Relaxed structures: amorphous Co59B21Ta20

A learned potential made each cell by melting and quenching, and DFT then relaxed it at 0 K.

A cell of the glass, with its volume free (21 B, 59 Co and 20 Ta atoms), relaxed in r2SCAN:
100
Lattice="10.3067 0 0 0 10.3067 0 0 0 10.3067" pbc="T T T"
B 2.006 1.152 -0.001
Co 8.605 1.291 0.168
B 4.832 3.809 0.419
Co 9.662 3.964 0.416
Co 1.8 3.258 0.457
Co 0.204 0.132 0.827
B 4.54 6.884 1.025
Co 2.378 9.518 1.05
Co 3.357 5.188 1.218
Co 5.924 5.474 1.166
Co 6.402 8.041 1.2
Ta 7.434 3.456 1.396
Co 0.299 7.831 1.466
Co 8.577 9.312 1.492
B 3.533 3.25 1.629
Ta 4.866 10.178 1.566
Co 2.608 1.443 1.94
Co 5.24 2.35 1.942
Ta 8.368 6.49 1.876
Ta 0.982 5.431 1.988
Co 7.314 0.907 2.078
Ta 0.066 2.281 2.131
Ta 2.982 7.621 2.754
Co 9.28 4.389 3.031
Co 5.498 7.049 3.042
Co 0.876 9.554 2.957
B 2.889 10.079 3.03
B 9.458 8.337 3.131
Co 2.213 3.478 3.173
Co 9.233 0.315 3.486
B 6.166 3.059 3.516
Ta 4.527 4.76 3.555
Co 7.013 4.958 3.553
Ta 7.181 8.867 3.654
Co 0.674 7.174 3.889
Co 4.57 9.339 3.923
Ta 4.097 1.717 3.98
Co 6.365 0.996 4.218
Co 1.483 1.194 4.239
Ta 8.3 2.533 4.332
B 10.3 5.345 4.351
Co 8.692 6.753 4.532
Co 2.191 9.052 4.762
Co 0.422 3.419 4.898
Ta 2.247 5.337 5.143
Co 4.002 7.205 5.1
Co 9.828 8.819 5.214
B 10.028 1.125 5.257
Co 6.026 3.5 5.492
Ta 6.37 6.49 5.502
Co 2.927 2.987 5.645
Co 8.387 4.644 5.702
Co 8.26 0.117 5.833
Co 3.16 0.422 5.884
B 7.765 8.362 5.862
B 6.993 1.655 6.105
Ta 5.692 9.626 6.084
B 1.158 1.893 6.166
Co 1.497 7.523 6.205
Co 0.126 5.68 6.309
Co 4.428 5.051 6.517
Co 5.035 1.697 6.622
Co 0.79 10.267 6.646
Co 9.279 2.196 6.822
B 7.533 3.228 6.943
B 3.328 6.682 6.926
Co 1.13 3.562 7.265
B 3.118 3.952 7.511
Ta 8.593 6.808 7.499
Co 5.091 7.468 7.509
Ta 3.039 8.919 7.551
Co 6.705 5.003 7.658
Co 7.134 8.733 7.851
Co 7.12 1.106 8
Ta 2.83 1.646 8.027
Co 1.918 5.704 8.026
Co 9.334 4.414 8.08
Co 0.501 7.894 8.136
Ta 9.216 9.902 8.365
Co 4.932 3.459 8.524
B 5.149 1.602 8.586
Co 5.117 10.041 8.577
Co 7.703 3.126 9.039
Ta 0.123 2.087 9.101
Ta 4.235 5.692 9.13
Co 1.4 9.991 9.093
B 0.775 4.305 9.172
Co 6.426 7.05 9.407
B 6.235 4.482 9.719
B 3.365 10.177 9.705
Co 7.988 5.445 9.837
Co 10.296 6.146 9.843
Co 8.643 7.901 9.898
Co 4.409 8.388 10.025
B 0.182 8.659 10.001
Co 7.021 9.731 10.037
B 1.953 5.168 10.051
Ta 2.196 7.414 10.126
Co 6.238 1.597 10.244
Co 3.919 1.923 10.265

A cell of the glass, with its volume free (21 B, 59 Co and 20 Ta atoms), relaxed in r2SCAN:
100
Lattice="10.3307 0 0 0 10.3307 0 0 0 10.3307" pbc="T T T"
Co 6.678 4.566 0.044
Ta 1.387 0.105 0.102
Ta 1.57 3.329 0.15
Ta 4.509 3.396 0.166
Co 1.905 7.864 0.235
Co 9.7 2.072 0.307
Co 3.9 9.433 0.31
B 9.683 9.343 0.599
Co 4.219 7.213 0.906
Co 5.161 1.106 0.963
B 2.982 1.691 0.977
Co 7.39 2.582 1.099
Co 10.071 7.305 1.325
Ta 6.929 6.534 1.413
B 9.415 0.51 1.541
Ta 9.512 4.637 1.471
Ta 2.381 5.459 1.682
Co 4.886 5.085 1.916
Co 1.122 1.679 2.132
Co 3.164 0.219 2.234
Ta 8.147 8.828 2.185
Co 5.331 8.913 2.303
Co 3.482 2.994 2.419
Co 0.505 9.564 2.391
Co 7.139 0.745 2.478
Co 9.211 2.217 2.739
Ta 2.79 8.121 2.785
Ta 6.058 3.192 2.94
B 4.965 6.853 2.885
Co 0.986 3.889 3.098
B 8.973 0.284 3.311
Co 5.043 0.879 3.369
B 10.092 8.011 3.445
Co 0.959 6.478 3.456
B 6.545 7.6 3.578
B 1.86 0.054 3.709
Co 8.339 4.048 3.696
Co 8.636 6.65 3.653
Co 6.405 5.605 3.991
Co 2.376 2.007 4.127
B 9.964 5.151 4.217
Ta 3.905 4.814 4.323
Co 6.454 9.509 4.299
Co 0.171 0.763 4.39
Co 3.653 9.706 4.473
Co 7.871 1.388 4.74
Co 8.924 9.086 4.694
Co 4.668 7.431 4.822
Co 1.18 8.778 4.8
B 2.431 6.944 4.916
Co 4.678 2.229 5.113
Co 1.567 5.049 5.159
Ta 0.067 3.023 5.369
Co 6.692 3.444 5.422
Co 8.324 5.213 5.695
Ta 0.034 6.853 6.043
Ta 7.24 7.568 5.988
B 7.414 9.917 5.998
Ta 2.259 0.586 6.125
Co 2.576 3.151 6.204
Co 5.803 5.47 6.3
Co 2.944 8.278 6.445
Ta 5.084 9.759 6.469
Ta 9.437 0.397 6.643
B 4.489 3.802 6.571
Co 6.755 1.323 6.933
Co 8.612 2.838 6.948
Ta 3.255 5.87 6.932
B 5.06 7.396 6.926
B 9.519 4.69 7.14
B 6.014 3.191 7.319
Co 4.414 1.839 7.426
Co 1.168 4.705 7.51
Co 0.864 9.215 7.482
B 8.504 6.245 7.562
Co 7.48 4.511 8.031
Co 7.508 9.415 7.997
B 5.875 8.417 8.112
Ta 0.888 2.055 8.158
B 10.13 5.933 8.285
Co 1.537 7.188 8.31
Co 3.081 3.534 8.383
Co 5.134 4.691 8.431
Co 2.934 9.692 8.391
Co 6.643 6.677 8.591
B 8.785 1.917 8.747
Co 4.145 7.682 8.807
Co 5.317 0.046 8.939
Co 9.803 3.885 8.98
Co 9.714 0.114 9.072
Co 6.539 2.361 9.122
Ta 9.286 7.999 9.102
Co 3.325 1.37 9.394
Co 3.06 5.609 9.561
B 8.185 3.379 9.794
Co 8.601 5.801 9.812
Co 0.701 5.743 10.049
B 5.106 5.859 10.115
Ta 7.57 0.288 10.238
Co 6.168 8.469 10.208

A cell of the glass, with its volume free (21 B, 59 Co and 20 Ta atoms), relaxed in r2SCAN:
100
Lattice="10.3211 0 0 0 10.3211 0 0 0 10.3211" pbc="T T T"
Co 1.867 0.195 0.041
Co 6.428 10.189 0.026
Co 8.04 1.986 0.061
Co 9.549 7.484 0.188
B 9.534 3.63 0.251
Co 0.291 1.937 0.506
B 4.1 6.512 0.49
Ta 1.656 6.731 0.495
Ta 3.962 9.037 0.546
Ta 9.179 10.053 0.555
B 3.527 1.034 0.703
Ta 5.456 2.481 0.724
B 7.693 3.787 0.675
Co 1.007 4.296 1.229
Co 7.586 8.201 1.271
Ta 8.952 5.594 1.743
Ta 3.536 4.627 1.752
Co 7.307 0.755 2.124
Co 6.474 4.117 2.099
Ta 5.764 6.417 2.063
Co 4.78 0.755 2.169
Co 9.042 2.997 2.175
Ta 1.447 9.2 2.227
Co 3.371 7.383 2.331
Ta 2.261 1.867 2.465
Co 9.691 8.061 2.455
Co 5.766 8.936 2.476
Co 9.984 0.599 2.816
B 0.207 4.241 3.03
B 6.185 2.309 3.143
Co 1.007 6.228 3.174
Co 4.422 3.022 3.549
Co 7.673 6.799 3.488
Co 3.545 9.627 3.538
Co 2.073 4.09 3.725
Co 7.978 1.93 4.033
Ta 8.123 9.233 3.96
Co 4.058 5.601 4.068
B 9.58 6.924 4.057
Co 0.116 2.631 4.235
Co 9.23 4.889 4.444
Ta 5.712 0.391 4.469
Ta 6.609 4.56 4.455
Co 2.484 7.703 4.482
Co 1.647 0.401 4.617
Ta 5.409 7.641 4.615
Co 0.271 8.749 4.586
B 1.991 2.53 4.97
Co 9.61 0.622 5.103
B 2.205 5.699 5.13
Co 3.587 1.433 5.453
Co 5.96 2.538 5.715
Co 0.369 6.539 5.699
Co 3.912 9.166 5.84
Ta 3.801 4.008 5.914
Co 1.021 4.166 6.016
Ta 7.952 6.727 6.002
B 5.487 5.797 6.066
Co 7.565 0.706 6.238
Ta 8.696 3.018 6.199
Co 3.637 6.649 6.356
B 0.58 10.076 6.377
Co 6.586 8.9 6.461
Co 0.832 1.793 6.629
Co 1.55 8.376 6.618
Co 9.113 9.015 6.643
Co 5.269 0.479 6.908
B 9.451 0.768 7.093
Co 6.642 4.587 7.247
B 4.386 2.13 7.257
Co 9.506 5.096 7.33
B 3.297 8.196 7.486
Ta 2.727 0.251 7.602
Co 1.854 5.742 7.595
B 4.644 5.377 7.7
Co 5.897 6.99 7.665
Co 2.527 2.866 7.799
Ta 10.169 7.354 8.224
Ta 6.68 2.197 8.307
B 7.709 6.167 8.257
B 6.472 10.066 8.27
Co 4.78 9.072 8.442
Co 9.533 2.254 8.542
Co 0.369 10.216 8.466
Co 8.295 0.224 8.6
Co 4.626 3.547 8.592
Co 7.754 8.26 8.742
B 1.207 1.76 8.933
Co 3.861 6.851 8.88
Co 0.732 3.966 9.031
Co 2.199 8.531 9.049
Co 4.411 1.105 9.179
Co 8.376 4.523 9.272
Co 2.951 4.845 9.582
Ta 5.945 5.161 9.78
B 10.108 5.442 10.014
B 7.871 6.61 9.983
Co 5.874 7.642 10.098
B 0.629 8.857 10.054
Co 2.653 2.621 10.235
